Relaxed point defects in Al2Si4O11 (P-1)

Each is one defect in a periodic cell, named by the atoms that it adds and removes. Nearby atoms may have rearranged, and its site needn't be the most stable one. Unless it was free, the lattice is the bulk crystal's, which may come from another functional.

One interstitial Ru atom (Al8O44RuSi16, charge +2, atomic moments summing to 1.9 μB), loosely relaxed in r2SCAN+rVV10:
69
Lattice="10.3635 0.0062 0.0356 0.7719 4.7227 -9.2026 4.9682 9.111 0.0034" pbc="T T T"
Al 2.059 5.415 -9.167
Ru 4.614 6.988 -9.179
Al 4.776 10.151 -9.147
Al 10.103 10.159 -9.107
Al 12.305 8.371 -9.018
O 8.686 9.248 -9.044
O 3.634 8.826 -8.883
O 8.465 5.032 -8.075
O 6.553 7.116 -8.12
O 6.183 9.797 -8.081
O 3.4 4.935 -7.993
O 11.94 6.927 -8.02
O 11.456 9.67 -7.971
O 14.364 11.524 -8.038
O 9.545 11.624 -7.973
Si 8.796 5.33 -6.485
Si 6.31 6.975 -6.453
Si 6.381 9.962 -6.454
Si 3.666 5.252 -6.379
Si 11.55 6.831 -6.417
Si 9.135 11.469 -6.385
Si 14.188 11.492 -6.394
O 10.025 6.347 -6.264
Si 11.581 9.815 -6.325
O 4.821 6.389 -6.234
O 7.687 10.83 -6.151
O 12.846 10.729 -5.983
O 7.435 5.973 -5.89
O 6.489 8.455 -5.858
O 9.163 3.896 -5.845
O 2.253 5.786 -5.799
O 11.754 8.304 -5.782
O 5.095 10.702 -5.834
O 4.173 3.852 -5.749
O 10.245 10.5 -5.74
O 6.206 3.47 -3.352
O 4.278 5.395 -3.404
O 13.537 7.863 -3.375
O 9.661 5.366 -3.274
O 8.323 7.659 -3.319
O 6.926 9.906 -3.292
O 12.041 10.068 -3.336
O 11.39 3.29 -3.229
O 10.934 7.652 -3.14
O 5.734 7.528 -3.001
O 3.64 2.852 -2.926
O 8.798 2.914 -2.855
Si 4.789 3.995 -2.777
Si 4.285 6.89 -2.767
Si 12.204 8.556 -2.793
Si 2.147 2.276 -2.702
Si 7.274 2.429 -2.701
Si 9.598 6.882 -2.724
Si 7.038 8.399 -2.698
Si 10.028 3.931 -2.636
O 5.049 4.309 -1.16
O 3.879 6.736 -1.179
O 6.881 2.33 -1.1
O 9.426 6.851 -1.079
O 7.24 8.565 -1.071
O 12.326 8.696 -1.146
O 1.905 2.137 -1.034
O 10.358 4.229 -1.046
O 4.819 0.428 -0.266
Al 6.515 0.887 -0.101
O 15.096 9.132 -0.095
Al 6.396 3.836 0.01
Al 8.646 8.211 -0.003
Al 13.685 8.213 -0.013

One interstitial Ru atom (Al8O44RuSi16, charge +4), loosely relaxed in r2SCAN+rVV10:
69
Lattice="10.3635 0.0062 0.0356 0.7719 4.7227 -9.2026 4.9682 9.111 0.0034" pbc="T T T"
Al 7.198 8.523 -9.175
O 8.645 9.385 -9.176
Al 14.434 12.846 -9.164
Al 12.21 8.425 -9.017
Al 4.723 10.102 -9.035
O 3.624 8.677 -8.737
O 8.45 4.984 -8.058
O 3.602 5.406 -8.136
O 11.776 6.957 -8.118
O 6.472 7.091 -8.116
O 6.198 9.755 -8.107
O 9.465 11.759 -8.081
O 11.434 9.782 -8.022
O 14.284 11.439 -7.997
Si 8.777 5.286 -6.455
Si 11.448 6.883 -6.481
Si 6.408 9.992 -6.466
Si 9.074 11.609 -6.477
Si 3.693 5.47 -6.408
Si 6.347 7.017 -6.393
Si 11.504 9.895 -6.355
O 9.954 6.361 -6.257
Si 14.151 11.447 -6.336
O 7.604 11.022 -6.221
O 4.811 6.6 -6.111
O 4.164 4.017 -5.917
O 2.216 5.867 -5.93
O 7.388 5.909 -5.893
O 11.653 8.362 -5.876
O 6.708 8.499 -5.895
O 5.041 10.576 -5.852
O 12.768 10.77 -5.922
O 9.212 3.867 -5.831
O 10.159 10.612 -5.838
O 6.222 3.419 -3.256
O 11.417 3.378 -3.255
O 4.269 5.263 -3.269
O 9.597 5.423 -3.317
O 8.357 7.811 -3.331
O 13.604 7.784 -3.31
O 6.696 9.893 -3.289
O 12.119 10.04 -3.273
O 10.993 7.64 -3.225
O 3.63 2.679 -3.081
O 5.797 7.37 -2.961
O 8.847 2.931 -2.891
Si 2.095 2.262 -2.793
Si 4.743 3.811 -2.778
Si 9.615 6.954 -2.809
Si 12.262 8.507 -2.792
Si 7.353 2.408 -2.668
Si 10.029 4.002 -2.694
Si 4.327 6.783 -2.706
Si 6.993 8.4 -2.716
O 1.968 2.19 -1.072
O 4.843 3.882 -1.051
O 10.351 4.308 -1.091
O 3.938 6.634 -1.102
O 9.48 6.957 -1.147
O 7.206 8.636 -1.075
O 12.33 8.619 -1.126
O 7.023 2.331 -1.032
O 4.809 0.609 -0.446
Al 6.588 0.864 -0.132
Al 8.681 8.291 -0.148
Al 1.242 0.764 -0.012
Ru 3.833 2.286 -0.001
Al 9.326 5.549 0.017
O 15.121 9.014 0.03

One interstitial Ru atom (Al8O44RuSi16), loosely relaxed in r2SCAN+rVV10:
69
Lattice="10.3635 0.0062 0.0356 0.7719 4.7227 -9.2026 4.9682 9.111 0.0034" pbc="T T T"
Al 12.292 8.37 -9.093
Al 4.732 10.008 -9.113
O 5.813 4.954 -9.023
O 3.569 8.769 -8.699
Ru 4.829 6.621 -8.301
O 8.664 5.002 -8.064
O 3.335 5.07 -8.132
O 11.755 6.961 -8.099
O 6.914 7.166 -8.097
O 11.357 9.725 -8.056
O 6.221 9.792 -8.095
O 9.353 11.603 -8.084
O 14.388 11.485 -8.033
Si 11.555 6.868 -6.465
Si 6.395 9.925 -6.456
Si 9.052 11.597 -6.465
Si 8.836 5.295 -6.449
Si 3.921 5.582 -6.389
Si 6.209 6.911 -6.391
Si 11.494 9.878 -6.419
Si 14.18 11.445 -6.404
O 10.09 6.27 -6.158
O 7.624 10.923 -6.135
O 12.789 10.742 -6.046
O 4.182 3.996 -5.942
O 7.45 5.904 -5.924
O 2.387 5.977 -5.893
O 6.602 8.441 -5.873
O 11.626 8.374 -5.862
O 9.186 3.837 -5.818
O 5.047 10.59 -5.849
O 10.193 10.63 -5.835
O 4.957 6.444 -5.364
O 11.331 3.351 -3.376
O 8.35 7.779 -3.413
O 6.716 9.898 -3.369
O 12.174 10.04 -3.364
O 6.104 3.353 -3.339
O 4.15 5.241 -3.279
O 9.618 5.455 -3.343
O 13.598 7.809 -3.332
O 10.976 7.696 -3.16
O 3.54 2.715 -2.917
O 8.756 3.013 -2.893
O 5.8 7.374 -2.864
Si 1.989 2.267 -2.753
Si 4.313 6.764 -2.76
Si 9.596 6.972 -2.787
Si 7.013 8.416 -2.757
Si 12.282 8.542 -2.77
Si 7.275 2.41 -2.718
Si 4.691 3.843 -2.702
Si 10.006 4.018 -2.712
O 1.604 2.214 -1.156
O 3.864 6.62 -1.159
O 7.352 8.717 -1.184
O 6.906 2.255 -1.138
O 4.973 4.145 -1.106
O 10.396 4.361 -1.148
O 9.419 6.953 -1.149
O 12.38 8.682 -1.128
O 7.871 4.61 -0.231
O 15.174 9.012 -0.238
Al 1.244 0.79 -0.068
Al 6.652 0.906 0.014
Al 6.405 3.82 -0.023
Al 9.285 5.503 -0.029
Al 13.755 8.131 -0.031
Al 8.626 8.276 -0.007

One interstitial Ru atom (Al8O44RuSi16, charge -2), loosely relaxed in r2SCAN+rVV10:
69
Lattice="10.3635 0.0062 0.0356 0.7719 4.7227 -9.2026 4.9682 9.111 0.0034" pbc="T T T"
Al 2.178 5.529 -9.174
O 7.002 7.057 -8.15
O 3.446 4.976 -8.078
O 8.587 4.975 -8.063
O 6.029 9.645 -8.075
O 14.507 11.565 -8.09
O 11.977 7.025 -8.019
O 11.164 9.601 -8.043
O 9.451 11.67 -8.039
Ru 5.163 6.136 -7.925
Si 8.816 5.345 -6.476
Si 6.301 9.846 -6.472
Si 14.173 11.488 -6.495
Si 9.002 11.602 -6.451
Si 11.638 6.877 -6.426
Si 11.432 9.866 -6.445
O 10.147 6.263 -6.265
O 7.583 10.83 -6.276
O 12.744 10.778 -6.25
Si 3.996 5.573 -6.119
Si 6.123 6.828 -6.053
O 9.167 3.863 -5.856
O 4.986 10.596 -5.86
O 11.639 8.393 -5.81
O 10.149 10.618 -5.812
O 4.016 3.924 -5.717
O 2.414 5.986 -5.747
O 7.562 6.015 -5.702
O 6.526 8.421 -5.742
O 4.946 6.383 -4.82
O 5.982 3.313 -3.374
O 9.674 5.498 -3.354
O 8.5 7.891 -3.358
O 13.719 7.885 -3.408
O 12.168 10.042 -3.428
O 11.262 3.318 -3.345
O 6.666 9.864 -3.339
O 8.644 3.099 -3.128
O 3.934 5.152 -3.126
O 11.118 7.631 -3.088
Si 4.45 6.723 -3.018
O 3.473 2.616 -2.923
O 5.979 7.301 -2.859
Si 7.217 2.426 -2.796
Si 9.914 4.014 -2.757
Si 12.397 8.562 -2.798
Si 1.922 2.233 -2.72
Si 4.58 3.767 -2.668
Si 9.691 6.997 -2.736
Si 7.101 8.419 -2.714
O 4.09 6.756 -1.269
O 7.034 2.311 -1.201
O 12.563 8.756 -1.181
O 1.55 2.196 -1.138
O 4.933 4.06 -1.103
O 10.11 4.215 -1.145
O 9.45 6.89 -1.118
O 7.378 8.708 -1.145
O 5.033 0.384 -0.573
O 7.64 4.769 -0.152
Al 6.648 0.92 -0.076
O 12.815 4.588 -0.084
Al 3.944 5.373 -0.091
Al 13.898 8.176 -0.097
O 10.279 0.053 -0.033
Al 6.314 3.739 0.008
Al 11.414 3.672 0.022
Al 9.148 5.485 -0.004
Al 8.759 8.356 -0.011

One interstitial Ru atom (Al8O44RuSi16, charge -4), loosely relaxed in r2SCAN+rVV10:
69
Lattice="10.3635 0.0062 0.0356 0.7719 4.7227 -9.2026 4.9682 9.111 0.0034" pbc="T T T"
Al 4.781 10.206 -9.185
Al 7.178 5.557 -9.053
Al 6.985 8.434 -8.84
O 3.344 5.013 -8.098
O 12.006 7.126 -8.063
O 11.14 9.686 -8.091
O 9.104 11.534 -8.119
O 8.553 5.026 -7.998
O 6.582 6.923 -7.985
O 14.5 11.653 -8.026
O 5.928 9.643 -7.902
Si 3.731 5.296 -6.519
Si 11.613 6.95 -6.498
O 7.579 8.47 -6.499
Si 11.339 9.924 -6.489
Si 8.774 11.459 -6.502
Si 8.853 5.328 -6.419
Si 14.099 11.48 -6.449
O 5.056 6.088 -6.32
O 10.171 6.278 -6.269
O 12.56 10.95 -6.264
Si 6.436 7.123 -6.162
Si 6.362 9.618 -6.203
O 7.292 11.008 -6.131
O 3.939 3.825 -5.873
O 2.4 6.016 -5.876
O 11.64 8.454 -5.856
O 9.973 10.536 -5.886
O 9.206 3.857 -5.789
O 4.729 10.445 -5.799
O 7.571 5.947 -5.706
Ru 5.096 8.491 -4.586
O 8.536 7.893 -3.479
O 11.227 3.284 -3.37
O 9.564 5.384 -3.4
O 7.317 10.074 -3.353
O 6.071 3.314 -3.257
O 4.417 5.422 -3.314
O 13.694 7.915 -3.305
O 12.02 9.964 -3.302
O 11.083 7.467 -2.994
Si 6.959 8.38 -3.04
O 8.642 2.906 -2.875
O 3.466 3.147 -2.855
Si 4.872 6.936 -2.829
Si 9.566 6.907 -2.788
Si 2.075 2.376 -2.741
Si 9.882 3.935 -2.744
Si 12.323 8.469 -2.688
Si 7.154 2.314 -2.587
Si 4.765 4.039 -2.605
O 6.47 6.822 -2.372
O 7.284 8.836 -1.252
O 1.617 2.317 -1.162
O 10.155 4.261 -1.166
O 9.193 6.764 -1.197
O 4.18 6.877 -1.171
O 12.463 8.673 -1.081
O 6.777 2.134 -1.036
O 5.022 4.236 -1.01
Al 1.38 0.845 -0.141
O 7.7 4.398 -0.06
Al 8.509 8.218 -0.116
O 10.178 0.241 -0.014
Al 11.455 3.774 -0.01
O 12.869 4.678 0.004
Al 9.031 5.398 -0.043
Al 13.857 8.266 -0.043
O 10.01 8.976 -0.018

One interstitial Ru atom (Al8O44RuSi16, charge -3, atomic moments summing to 1 μB), loosely relaxed in r2SCAN+rVV10:
69
Lattice="10.3635 0.0062 0.0356 0.7719 4.7227 -9.2026 4.9682 9.111 0.0034" pbc="T T T"
Al 4.759 10.158 -9.172
O 10.828 13.712 -9.175
Al 7.242 5.548 -9.056
O 13.629 9.35 -9.101
Al 6.981 8.394 -8.991
O 3.402 5.076 -8.112
O 11.949 7.092 -8.07
O 11.114 9.676 -8.071
O 9.132 11.564 -8.112
O 8.601 5.001 -7.99
O 6.672 6.943 -7.977
O 5.993 9.614 -7.951
O 14.531 11.624 -8.006
Si 3.759 5.37 -6.528
Si 11.589 6.926 -6.492
Si 11.364 9.903 -6.473
Si 8.843 11.509 -6.491
Si 8.857 5.295 -6.402
O 7.663 8.5 -6.436
Si 14.152 11.449 -6.431
O 4.978 6.344 -6.28
Si 6.423 9.646 -6.277
O 10.154 6.255 -6.235
Si 6.537 7.177 -6.211
O 12.65 10.847 -6.239
O 7.364 11.026 -6.123
O 4.051 3.897 -5.909
O 2.383 5.989 -5.885
O 10.038 10.592 -5.862
O 9.198 3.825 -5.768
O 11.619 8.424 -5.843
O 4.87 10.464 -5.808
O 7.546 5.922 -5.731
Ru 5.096 8.427 -4.648
O 11.21 3.363 -3.372
O 9.523 5.434 -3.396
O 8.49 7.935 -3.445
O 6.913 10.027 -3.376
O 6.044 3.286 -3.282
O 4.375 5.388 -3.327
O 13.697 7.857 -3.278
O 12.076 9.962 -3.306
O 11.064 7.509 -2.981
Si 6.922 8.326 -2.96
O 8.633 2.945 -2.877
O 3.456 2.995 -2.949
Si 1.986 2.372 -2.76
Si 4.785 6.901 -2.778
Si 9.551 6.949 -2.776
Si 4.705 3.972 -2.659
Si 9.857 3.991 -2.739
Si 12.332 8.47 -2.678
Si 7.159 2.323 -2.611
O 6.385 6.833 -2.282
O 7.331 8.86 -1.266
O 1.596 2.335 -1.166
O 10.15 4.303 -1.162
O 4.107 6.812 -1.163
O 9.192 6.8 -1.186
O 6.765 2.15 -1.052
O 4.936 4.168 -1.054
O 12.49 8.698 -1.076
O 10.235 0.148 -0.053
Al 1.394 0.857 -0.137
O 7.667 4.449 -0.131
Al 8.55 8.251 -0.098
Al 11.419 3.768 0.013
Al 9.018 5.423 -0.033
Al 13.867 8.234 -0.023

One interstitial Ru atom (Al8O44RuSi16, charge -1, atomic moments summing to 0.9 μB), loosely relaxed in r2SCAN+rVV10:
69
Lattice="10.3635 0.0062 0.0356 0.7719 4.7227 -9.2026 4.9682 9.111 0.0034" pbc="T T T"
Al 7.409 5.52 -9.175
Al 7.006 8.377 -9.17
Al 4.69 10.109 -9.176
Al 14.704 12.941 -9.12
O 3.535 5.053 -8.056
O 11.159 9.566 -8.067
O 9.303 11.58 -8.067
O 8.692 5.008 -8.015
O 6.856 6.974 -8.027
O 12.058 7.046 -8.022
O 5.966 9.524 -8.022
O 14.567 11.536 -8.017
O 12.176 11.725 -6.92
Si 11.613 10.165 -6.563
Si 3.778 5.282 -6.45
Si 8.993 11.431 -6.462
Si 13.802 11.427 -6.513
Si 8.971 5.226 -6.407
Si 6.515 6.871 -6.429
Si 11.661 6.931 -6.43
Si 6.243 9.838 -6.427
O 5.047 6.246 -6.192
O 10.228 6.221 -6.228
O 7.521 10.802 -6.24
O 4.033 3.816 -5.821
O 9.252 3.768 -5.789
O 7.648 5.93 -5.771
O 2.454 5.965 -5.823
O 6.565 8.361 -5.799
O 4.94 10.503 -5.751
O 10.141 10.5 -5.839
O 11.635 8.382 -5.73
Ru 13.518 9.368 -5.561
O 6.032 3.253 -3.352
O 11.223 3.332 -3.37
O 4.428 5.385 -3.358
O 9.555 5.424 -3.388
O 8.534 7.893 -3.375
O 6.855 9.975 -3.381
O 13.716 7.828 -3.342
O 12.127 9.931 -3.325
O 3.447 2.934 -3.001
O 8.629 2.957 -2.99
O 5.952 7.501 -3.026
O 11.127 7.475 -2.943
Si 9.863 3.96 -2.756
Si 7.175 8.519 -2.751
Si 7.186 2.326 -2.702
Si 1.969 2.354 -2.745
Si 4.691 3.912 -2.723
Si 4.507 6.87 -2.718
Si 9.639 6.902 -2.727
Si 12.361 8.458 -2.677
O 1.617 2.232 -1.159
O 10.089 4.19 -1.158
O 6.862 2.201 -1.11
O 4.943 4.147 -1.13
O 4.197 6.778 -1.13
O 9.274 6.78 -1.145
O 7.399 8.746 -1.149
O 12.625 8.695 -1.093
O 12.81 4.626 -0.211
O 10.11 9.175 -0.179
O 10.359 0.036 0.013
Al 1.451 0.86 0.004
Al 11.404 3.731 0.024
O 7.632 4.572 -0.036
Al 9.098 5.386 0.011
Al 8.723 8.244 -0.008

One interstitial Ru atom (Al8O44RuSi16, charge +1, atomic moments summing to 2.9 μB), loosely relaxed in r2SCAN+rVV10:
69
Lattice="10.3635 0.0062 0.0356 0.7719 4.7227 -9.2026 4.9682 9.111 0.0034" pbc="T T T"
Al 7.124 8.498 -9.179
O 8.575 9.343 -9.152
Al 4.74 10.108 -9.166
Al 10.012 10.21 -9.178
Al 12.2 8.389 -9.138
O 3.487 8.91 -9.05
O 3.402 4.966 -8.014
O 8.552 4.958 -8.009
O 11.905 6.978 -8.045
O 6.918 7.067 -8.007
O 6.094 9.672 -8.047
O 11.343 9.674 -8.031
O 14.4 11.489 -8.022
O 9.475 11.651 -8.015
Si 3.722 5.284 -6.421
Si 8.879 5.264 -6.422
Si 6.466 6.914 -6.427
Si 11.586 6.865 -6.44
Si 11.502 9.838 -6.395
Si 6.336 9.879 -6.436
Si 14.177 11.433 -6.391
Si 9.052 11.481 -6.436
O 4.959 6.328 -6.285
O 10.102 6.291 -6.22
O 7.596 10.846 -6.213
O 12.756 10.776 -6.058
O 9.255 3.822 -5.797
O 4.113 3.851 -5.772
O 2.357 5.903 -5.816
O 7.531 5.89 -5.769
O 11.71 8.349 -5.81
O 6.553 8.401 -5.797
O 5.01 10.547 -5.805
O 10.16 10.501 -5.794
O 6.079 3.379 -3.37
O 11.268 3.399 -3.382
O 4.323 5.432 -3.414
O 9.544 5.466 -3.353
O 8.395 7.847 -3.377
O 13.608 7.899 -3.353
O 6.851 9.993 -3.385
O 12.057 10.051 -3.337
O 11.012 7.624 -3.089
O 5.808 7.548 -2.969
O 3.476 2.955 -2.901
O 8.698 2.998 -2.931
Si 1.97 2.369 -2.759
Si 4.714 3.999 -2.765
Si 9.591 6.967 -2.756
Si 12.266 8.562 -2.752
Si 7.213 2.424 -2.711
Si 9.921 4.024 -2.729
Si 4.352 6.913 -2.746
Si 7.068 8.515 -2.747
O 1.518 2.216 -1.179
O 5.035 4.316 -1.173
O 3.93 6.743 -1.167
O 6.894 2.311 -1.106
O 10.248 4.331 -1.141
O 9.367 6.911 -1.125
O 7.31 8.722 -1.135
O 12.424 8.726 -1.116
O 4.949 0.373 -0.136
Al 1.312 0.785 -0.007
Al 6.6 0.9 -0.013
Ru 3.832 2.28 0.008
Al 13.756 8.19 0.031
Al 8.665 8.285 -0.016
O 15.193 9.057 0.005

One interstitial Ru atom (Al8O44RuSi16, charge +3, atomic moments summing to 1 μB), loosely relaxed in r2SCAN+rVV10:
69
Lattice="10.3635 0.0062 0.0356 0.7719 4.7227 -9.2026 4.9682 9.111 0.0034" pbc="T T T"
Ru 4.603 7.004 -9.186
Al 7.185 8.513 -9.172
O 8.626 9.367 -9.172
Al 14.475 12.87 -9.166
Al 12.229 8.448 -9.023
Al 4.7 10.096 -9.04
O 3.586 8.744 -8.734
O 8.443 4.977 -8.054
O 3.59 5.39 -8.128
O 11.784 6.983 -8.117
O 6.485 7.089 -8.106
O 6.174 9.758 -8.104
O 9.469 11.763 -8.075
O 11.405 9.783 -8.019
O 14.304 11.467 -7.998
Si 8.77 5.29 -6.463
Si 11.45 6.894 -6.494
Si 6.398 9.992 -6.475
Si 9.071 11.614 -6.481
Si 3.689 5.473 -6.42
Si 6.341 7.019 -6.404
Si 11.495 9.9 -6.362
O 9.961 6.352 -6.271
Si 14.153 11.456 -6.346
O 7.609 11.005 -6.231
O 4.816 6.585 -6.095
O 4.137 4.018 -5.908
O 2.217 5.886 -5.927
O 7.395 5.927 -5.884
O 11.622 8.37 -5.865
O 6.685 8.502 -5.888
O 12.778 10.755 -5.94
O 9.19 3.871 -5.822
O 5.049 10.604 -5.842
O 10.167 10.637 -5.825
O 6.219 3.395 -3.26
O 11.405 3.363 -3.268
O 4.299 5.265 -3.278
O 9.611 5.419 -3.329
O 8.354 7.789 -3.341
O 13.6 7.762 -3.322
O 6.72 9.891 -3.295
O 12.148 10.03 -3.282
O 10.988 7.647 -3.207
O 3.62 2.698 -3.091
O 5.794 7.389 -2.952
O 8.839 2.938 -2.88
Si 2.094 2.263 -2.783
Si 4.747 3.81 -2.766
Si 9.614 6.944 -2.801
Si 12.272 8.5 -2.786
Si 7.351 2.395 -2.657
Si 10.031 3.999 -2.688
Si 4.333 6.779 -2.701
Si 7.006 8.402 -2.708
O 1.955 2.194 -1.08
O 4.844 3.888 -1.058
O 10.358 4.312 -1.097
O 3.936 6.63 -1.107
O 9.464 6.933 -1.149
O 7.231 8.636 -1.079
O 12.363 8.617 -1.128
O 7.015 2.306 -1.034
O 4.849 0.54 -0.451
Al 6.571 0.841 -0.128
Al 8.705 8.297 -0.142
Al 1.25 0.77 -0.015
Al 9.292 5.53 0.019
O 15.142 9.032 0.025

One interstitial Cl atom (Al8ClO44Si16, charge -1), loosely relaxed in r2SCAN+rVV10:
69
Lattice="10.3635 0.0062 0.0356 0.7719 4.7227 -9.2026 4.9682 9.111 0.0034" pbc="T T T"
Al 7.378 5.585 -9.177
Al 9.462 12.993 -9.183
Al 2.15 5.58 -9.138
Al 7.034 8.464 -9.116
Al 9.94 10.111 -9.119
Al 14.653 12.915 -9.106
O 0.772 4.63 -8.979
O 8.533 9.207 -8.944
O 11.797 7.057 -8.092
O 6.088 9.796 -8.102
O 8.626 5.031 -7.992
O 3.525 5.105 -8.033
O 6.771 7.021 -8.024
O 11.346 9.749 -8.01
O 14.317 11.499 -8.007
O 9.35 11.623 -8.005
Cl 3.771 8.399 -7.56
Si 11.586 6.933 -6.482
Si 6.285 9.914 -6.487
Si 3.753 5.333 -6.427
Si 8.919 5.304 -6.407
Si 6.452 6.921 -6.423
Si 11.471 9.886 -6.379
Si 8.981 11.494 -6.421
Si 14.132 11.453 -6.381
O 5.057 6.206 -6.083
O 10.159 6.277 -6.147
O 7.555 10.835 -6.143
O 12.71 10.828 -5.97
O 2.395 6.006 -5.866
O 6.516 8.433 -5.852
O 9.221 3.845 -5.783
O 4.004 3.866 -5.783
O 7.606 5.993 -5.763
O 11.6 8.393 -5.777
O 4.996 10.608 -5.795
O 10.13 10.564 -5.777
O 6.047 3.332 -3.309
O 11.228 3.314 -3.283
O 4.378 5.396 -3.299
O 9.572 5.412 -3.305
O 13.667 7.841 -3.302
O 8.486 7.864 -3.324
O 6.84 9.975 -3.314
O 12.043 9.975 -3.29
O 3.487 2.889 -2.997
O 8.647 2.954 -2.965
O 5.895 7.515 -3.01
O 11.073 7.541 -2.92
Si 2.003 2.354 -2.68
Si 7.179 2.362 -2.678
Si 4.671 3.931 -2.679
Si 9.879 3.954 -2.654
Si 4.444 6.888 -2.674
Si 9.622 6.904 -2.675
Si 7.128 8.503 -2.706
Si 12.332 8.504 -2.669
O 1.706 2.227 -1.078
O 6.873 2.275 -1.077
O 4.92 4.129 -1.073
O 10.069 4.155 -1.052
O 4.193 6.813 -1.072
O 9.245 6.772 -1.093
O 7.338 8.721 -1.099
O 12.622 8.762 -1.082
O 12.668 4.886 -0.779
O 10.114 9.153 -0.128
Al 11.566 3.803 0.013
Al 3.783 5.32 -0.018

One interstitial Cl atom (Al8ClO44Si16, charge +1), relaxed in r2SCAN+rVV10:
69
Lattice="10.3635 0.0062 0.0356 0.7719 4.7227 -9.2026 4.9682 9.111 0.0034" pbc="T T T"
Al 7.387 5.678 -9.174
Al 7.153 8.517 -9.178
O 3.558 8.775 -9.151
O 8.602 9.378 -9.157
Al 14.492 12.882 -9.165
Al 9.387 13.034 -9.183
O 11.401 9.657 -8.052
O 3.312 4.851 -7.979
O 8.526 4.903 -7.989
O 11.962 6.961 -8.036
O 7.086 7.09 -7.962
O 6.073 9.598 -8.037
O 14.383 11.418 -8.037
O 9.53 11.658 -8.003
Si 3.742 5.237 -6.428
Si 8.907 5.233 -6.412
O 5.036 6.214 -6.351
Si 11.632 6.843 -6.432
Si 6.515 6.877 -6.43
Si 6.33 9.824 -6.428
Si 11.512 9.815 -6.406
Si 9.051 11.45 -6.438
Si 14.181 11.395 -6.396
O 7.595 10.797 -6.26
O 10.155 6.237 -6.245
O 12.747 10.772 -6.047
O 9.291 3.784 -5.806
O 2.423 5.926 -5.789
O 11.72 8.332 -5.812
O 6.531 8.355 -5.766
O 10.152 10.448 -5.816
O 5.002 10.497 -5.808
O 4.095 3.804 -5.746
O 7.584 5.875 -5.732
O 6.016 3.361 -3.397
O 11.22 3.421 -3.415
O 4.335 5.479 -3.437
O 8.403 7.898 -3.372
O 6.873 10.039 -3.417
O 9.507 5.505 -3.341
O 13.614 7.954 -3.327
O 12.042 10.069 -3.33
O 11.021 7.626 -3.091
O 8.65 3.048 -2.913
O 5.807 7.597 -2.929
Si 1.923 2.408 -2.755
O 3.403 3.064 -2.843
Si 4.694 4.045 -2.758
Si 7.072 8.57 -2.757
Si 7.171 2.449 -2.721
Si 9.894 4.055 -2.735
Si 4.351 6.944 -2.742
Si 9.585 7.005 -2.749
Si 12.255 8.587 -2.738
O 1.35 2.191 -1.225
O 5.125 4.43 -1.209
O 10.268 4.384 -1.158
O 3.88 6.741 -1.174
O 6.847 2.334 -1.115
O 9.382 6.984 -1.107
O 12.365 8.747 -1.09
O 7.322 8.79 -1.145
O 4.87 0.521 -0.062
Al 1.279 0.772 -0.008
Cl 3.853 2.245 -0.009
Al 11.427 3.618 0.023
Al 4.004 5.351 -0.001
Al 9.277 5.514 0.022
O 15.16 9.032 0.022

One interstitial Cl atom (Al8ClO44Si16, atomic moments summing to 0.8 μB), relaxed in r2SCAN+rVV10:
69
Lattice="10.3635 0.0062 0.0356 0.7719 4.7227 -9.2026 4.9682 9.111 0.0034" pbc="T T T"
Al 2.143 5.539 -9.152
Al 7.369 5.591 -9.172
Al 4.732 10.131 -9.178
Al 9.458 12.999 -9.178
Al 12.182 8.415 -9.149
Al 7.075 8.452 -9.125
Al 9.935 10.15 -9.124
Al 14.618 12.942 -9.115
O 8.576 9.182 -8.984
O 5.737 13.702 -9.031
O 11.757 6.993 -8.06
O 6.167 9.807 -8.069
O 8.626 5.023 -7.989
O 3.498 5.08 -8.025
O 6.795 7.033 -8.017
O 11.319 9.697 -8.01
O 14.383 11.504 -8.006
O 9.351 11.615 -8.003
Cl 3.812 8.341 -7.763
Si 3.745 5.329 -6.424
Si 8.892 5.283 -6.392
Si 6.449 6.923 -6.423
Si 11.555 6.891 -6.442
Si 6.334 9.921 -6.442
Si 11.477 9.857 -6.378
Si 14.156 11.439 -6.38
Si 9.012 11.501 -6.407
O 4.992 6.306 -6.122
O 10.11 6.286 -6.108
O 7.571 10.879 -6.095
O 12.731 10.794 -6.025
O 2.368 5.956 -5.852
O 9.228 3.826 -5.776
O 4.083 3.88 -5.78
O 7.547 5.93 -5.766
O 6.559 8.429 -5.838
O 11.646 8.367 -5.78
O 10.146 10.543 -5.775
O 4.997 10.563 -5.796
O 6.048 3.349 -3.321
O 11.241 3.353 -3.295
O 4.346 5.408 -3.313
O 9.542 5.431 -3.329
O 8.48 7.885 -3.343
O 13.657 7.872 -3.332
O 6.834 9.989 -3.328
O 12.025 9.991 -3.313
O 5.89 7.521 -2.995
O 3.473 2.923 -2.908
O 8.651 2.954 -2.948
O 11.077 7.53 -2.926
Si 1.983 2.357 -2.682
Si 7.173 2.369 -2.687
Si 4.688 3.956 -2.682
Si 9.871 3.977 -2.692
Si 4.426 6.913 -2.713
Si 9.608 6.922 -2.694
Si 7.126 8.517 -2.717
Si 12.319 8.524 -2.692
O 1.622 2.227 -1.084
O 6.846 2.275 -1.088
O 4.968 4.209 -1.077
O 10.116 4.231 -1.095
O 4.101 6.811 -1.117
O 9.245 6.798 -1.104
O 7.351 8.745 -1.111
O 12.593 8.775 -1.096
O 12.74 4.771 -0.495
O 10.107 9.16 -0.078
